Relaxed structures: I4/mmm TiAl3(112) on Pnma YAlO3(100)

3 cells of TiAl3(112) on 2 of YAlO3(100), with [1-10] along [001]; the film is strained by −2.9% and −4.2% in the plane and +0.6% along its normal. The learned potential PET-MAD placed the film on the substrate, for up to three pairs of terminations. DFT then relaxed up to 6 Å on each side of the interface, with the rest of the substrate held and the rest of the film rigid, and the same atoms of each slab alone.

The interface (82 Al, 84 O, 18 Ti and 28 Y atoms), relaxed in r2SCAN+rVV10:
212
Lattice="5.168 0 0 0 14.7174 0 0 0 44.8" pbc="T T F"
O 3.519 0.122 6.773
O 3.518 3.56 6.771
O 3.519 7.481 6.773
O 3.518 10.919 6.771
Y 2.726 5.521 7.425
Y 2.726 12.88 7.425
O 0.43 1.84 7.493
O 0.43 9.199 7.493
O 4.953 5.519 7.698
O 4.953 12.878 7.698
Al 5.046 0.093 7.774
Al 5.045 3.587 7.773
Al 5.046 7.452 7.774
Al 5.045 10.945 7.773
Y 2.62 1.843 7.852
Y 2.62 9.201 7.852
O 1.501 3.975 8.731
O 1.502 7.061 8.732
O 1.501 11.334 8.731
O 1.502 14.42 8.732
O 4.131 0.306 9.33
O 4.129 3.371 9.328
O 4.131 7.665 9.33
O 4.129 10.73 9.328
Y 0.118 5.519 10.041
Y 0.118 12.878 10.041
O 2.152 1.839 10.22
O 2.152 9.198 10.22
Al 2.581 0.017 10.33
Al 2.581 3.662 10.331
Al 2.581 7.375 10.33
Al 2.581 11.021 10.331
O 3.006 5.519 10.414
O 3.006 12.877 10.414
Y 5.117 1.84 10.658
Y 5.117 9.199 10.658
O 1.078 4.005 11.453
O 1.078 7.032 11.453
O 1.078 11.364 11.453
O 1.078 14.391 11.453
O 3.65 0.322 11.912
O 3.65 3.357 11.912
O 3.65 7.681 11.912
O 3.65 10.716 11.912
Y 2.523 5.519 12.734
Y 2.523 12.878 12.734
O 0.429 1.84 12.899
O 0.429 9.198 12.899
Al 0 0 13.01
Al 0 3.679 13.01
Al 0 7.359 13.01
Al 0 11.038 13.01
O 4.739 5.519 13.122
O 4.739 12.878 13.122
Y 2.645 1.84 13.287
Y 2.645 9.198 13.287
O 1.518 4.001 14.108
O 1.518 7.037 14.108
O 1.518 11.36 14.108
O 1.518 14.395 14.108
O 4.102 0.322 14.567
O 4.102 3.357 14.567
O 4.102 7.681 14.567
O 4.102 10.716 14.567
Y 0.061 5.519 15.388
Y 0.061 12.878 15.388
O 2.155 1.84 15.553
O 2.155 9.198 15.553
Al 2.584 0 15.665
Al 2.584 3.679 15.665
Al 2.584 7.359 15.665
Al 2.584 11.038 15.665
O 3.013 5.519 15.776
O 3.013 12.878 15.776
Y 5.107 1.84 15.941
Y 5.107 9.198 15.941
O 1.066 4.001 16.762
O 1.066 7.037 16.762
O 1.066 11.36 16.762
O 1.066 14.395 16.762
O 3.65 0.322 17.221
O 3.65 3.357 17.221
O 3.65 7.681 17.221
O 3.65 10.716 17.221
Y 2.523 5.519 18.042
Y 2.523 12.878 18.042
O 0.429 1.84 18.207
O 0.429 9.198 18.207
Al 0 0 18.319
Al 0 3.679 18.319
Al 0 7.359 18.319
Al 0 11.038 18.319
O 4.739 5.519 18.43
O 4.739 12.878 18.43
Y 2.645 1.84 18.595
Y 2.645 9.198 18.595
O 1.519 4.004 19.416
O 1.525 7.032 19.41
O 1.529 11.35 19.392
O 1.521 14.407 19.399
O 4.106 0.323 19.884
O 4.105 3.374 19.897
O 4.113 7.673 19.9
O 4.114 10.706 19.888
Y 0.055 5.535 20.712
Y 0.054 12.859 20.709
O 2.168 1.848 20.848
Al 2.583 0.009 20.946
O 2.17 9.189 20.854
Al 2.579 3.683 20.976
Al 2.581 7.364 20.979
Al 2.586 11.02 20.95
O 2.989 12.873 21.042
O 2.994 5.524 21.11
Y 5.111 1.845 21.239
Y 5.095 9.19 21.295
O 1.067 3.965 22.05
O 1.048 7.121 22.035
O 1.064 11.262 21.989
O 1.082 14.438 22.012
O 3.616 0.336 22.57
O 3.616 3.347 22.605
O 3.641 7.689 22.607
O 3.647 10.708 22.57
Y 2.576 12.893 23.303
Y 2.562 5.521 23.393
O 4.764 12.876 23.412
O 0.368 1.813 23.5
Al 0.061 11.13 23.543
Al 0.028 14.645 23.514
Al 0.025 3.718 23.565
O 4.766 5.512 23.574
Al 0.036 7.292 23.606
O 0.282 9.229 23.734
Y 2.542 1.841 23.94
Y 2.566 9.223 23.954
O 1.588 11.37 24.537
O 1.576 7.135 24.594
O 1.423 14.329 24.723
O 1.458 3.937 24.754
Al 2.706 14.305 26.261
Al 2.698 4.34 26.39
Al 1.384 6.798 26.418
Al 1.35 11.605 26.354
Ti 0.126 4.261 26.498
Ti 5.144 9.179 26.454
Ti 0.13 14.165 26.507
Al 4.013 1.927 26.597
Al 3.989 6.767 26.602
Al 4.011 11.671 26.565
Al 2.604 9.319 26.822
Al 1.389 1.852 26.881
Ti 2.625 12.754 28.667
Al 3.928 0.497 28.813
Al 1.389 5.386 28.789
Al 0.084 7.833 28.83
Al 0.045 12.767 28.838
Al 1.357 0.451 28.94
Al 0.081 2.988 28.919
Ti 2.668 2.965 28.863
Al 3.959 5.381 28.865
Ti 2.669 7.8 28.883
Al 1.316 10.311 28.87
Al 3.925 10.293 28.888
Ti 0.062 1.544 31.155
Al 2.644 1.545 31.154
Al 1.353 3.998 31.157
Al 3.943 3.997 31.156
Ti 0.062 6.45 31.155
Al 2.644 6.451 31.154
Al 1.353 8.904 31.157
Al 3.943 8.903 31.156
Ti 0.062 11.356 31.155
Al 2.644 11.357 31.154
Al 1.353 13.81 31.157
Al 3.943 13.808 31.156
Al 0.06 0.147 33.449
Ti 2.646 0.146 33.45
Al 0.06 5.053 33.449
Ti 2.646 5.052 33.45
Al 0.06 9.959 33.449
Ti 2.646 9.958 33.45
Al 1.359 2.599 33.451
Al 3.937 2.6 33.452
Al 1.359 7.505 33.451
Al 3.937 7.506 33.452
Al 1.359 12.411 33.451
Al 3.937 12.412 33.452
Al 2.647 3.68 35.718
Al 2.647 8.586 35.718
Al 2.647 13.492 35.718
Al 1.351 1.2 35.754
Al 3.943 1.2 35.755
Ti 0.064 3.645 35.763
Al 1.351 6.106 35.754
Al 3.943 6.106 35.755
Ti 0.064 8.55 35.763
Al 1.351 11.012 35.754
Al 3.943 11.011 35.755
Ti 0.064 13.456 35.763
Ti 2.647 2.282 37.982
Ti 2.647 7.188 37.982
Ti 2.647 12.093 37.982
Al 0.064 2.143 38.108
Al 1.379 4.681 38.065
Al 3.914 4.678 38.068
Al 0.064 7.048 38.108
Al 1.379 9.587 38.065
Al 3.914 9.584 38.068
Al 0.064 11.954 38.108
Al 1.379 14.493 38.065
Al 3.914 14.49 38.068

The strained slab of I4/mmm TiAl3(112) alone (54 Al and 18 Ti atoms), relaxed in r2SCAN+rVV10:
72
Lattice="5.168 0 0 0 14.7174 0 0 0 25.6" pbc="T T F"
Al 2.648 4.392 6.894
Al 2.648 9.298 6.894
Al 2.648 14.204 6.894
Al 1.329 1.878 7.031
Al 3.967 1.878 7.031
Al 1.329 6.784 7.031
Al 3.967 6.784 7.031
Al 1.329 11.69 7.031
Al 3.967 11.69 7.031
Ti 0.064 4.295 7.121
Ti 0.064 9.201 7.121
Ti 0.064 14.106 7.121
Al 1.359 0.473 9.334
Al 3.936 0.473 9.334
Ti 2.648 2.933 9.319
Al 1.359 5.378 9.334
Al 3.936 5.379 9.334
Ti 2.648 7.839 9.319
Al 1.359 10.284 9.334
Al 3.936 10.284 9.334
Ti 2.648 12.745 9.319
Al 0.064 2.908 9.371
Al 0.064 7.813 9.371
Al 0.064 12.719 9.371
Ti 0.064 1.545 11.655
Al 2.645 1.546 11.653
Al 1.354 3.998 11.657
Al 3.945 3.997 11.656
Ti 0.064 6.45 11.655
Al 2.645 6.452 11.653
Al 1.354 8.904 11.657
Al 3.945 8.903 11.656
Ti 0.064 11.356 11.655
Al 2.645 11.357 11.653
Al 1.354 13.81 11.657
Al 3.945 13.809 11.656
Al 0.061 0.148 13.948
Ti 2.647 0.147 13.95
Al 0.061 5.054 13.948
Ti 2.647 5.053 13.95
Al 0.061 9.96 13.948
Ti 2.647 9.959 13.95
Al 1.361 2.599 13.951
Al 3.938 2.601 13.952
Al 1.361 7.505 13.951
Al 3.938 7.506 13.952
Al 1.361 12.411 13.951
Al 3.938 12.412 13.952
Al 2.648 3.68 16.217
Al 2.648 8.586 16.217
Al 2.648 13.492 16.217
Al 1.352 1.2 16.253
Al 3.945 1.2 16.255
Ti 0.066 3.645 16.263
Al 1.352 6.106 16.253
Al 3.945 6.106 16.255
Ti 0.066 8.551 16.263
Al 1.352 11.012 16.253
Al 3.945 11.012 16.255
Ti 0.066 13.457 16.263
Ti 2.648 2.282 18.482
Ti 2.648 7.188 18.482
Ti 2.648 12.094 18.482
Al 0.066 2.143 18.607
Al 1.381 4.682 18.564
Al 3.916 4.679 18.567
Al 0.066 7.049 18.607
Al 1.381 9.587 18.564
Al 3.916 9.584 18.567
Al 0.066 11.955 18.607
Al 1.381 14.493 18.564
Al 3.916 14.49 18.567
